Relaxed surfaces of Ga2InTe3 (C2/m)

Miller indices refer to the conventional cell with roughly a = 23.9 Å, b = 4.1 Å, c = 9.1 Å, beta = 109.5°. A slab's termination, or an adsorbate's site, needn't be the most stable one. Unless it was free, the lattice is the bulk crystal's, which may come from another functional.

A (001) slab (8 Ga, 4 In and 12 Te atoms), relaxed in r2SCAN+rVV10:
24
Lattice="4.119 0 0 2.0595 11.9583 0 0 0 28.6289" pbc="T T F"
Te 2.059 8.348 7.122
Te 4.119 4.384 8.079
Te 2.059 0 8.162
In 4.119 7.172 8.661
Ga 2.059 10.376 8.818
Ga 2.059 3.859 9.712
Ga 2.059 1.534 10.382
Ga 4.119 6.958 11.251
In 2.059 10.175 11.406
Te 2.059 5.388 11.938
Te 4.119 1.003 12.015
Te 4.119 8.99 12.936
Te 2.059 11.009 15.693
Te 4.119 7.038 16.614
Te 2.059 2.653 16.691
In 4.119 9.824 17.223
Ga 4.119 1.083 17.378
Ga 2.059 6.506 18.247
Ga 2.059 4.182 18.917
Ga 4.119 9.623 19.811
In 4.119 0.869 19.968
Te 2.059 8.041 20.467
Te 4.119 3.657 20.55
Te 4.119 11.651 21.507
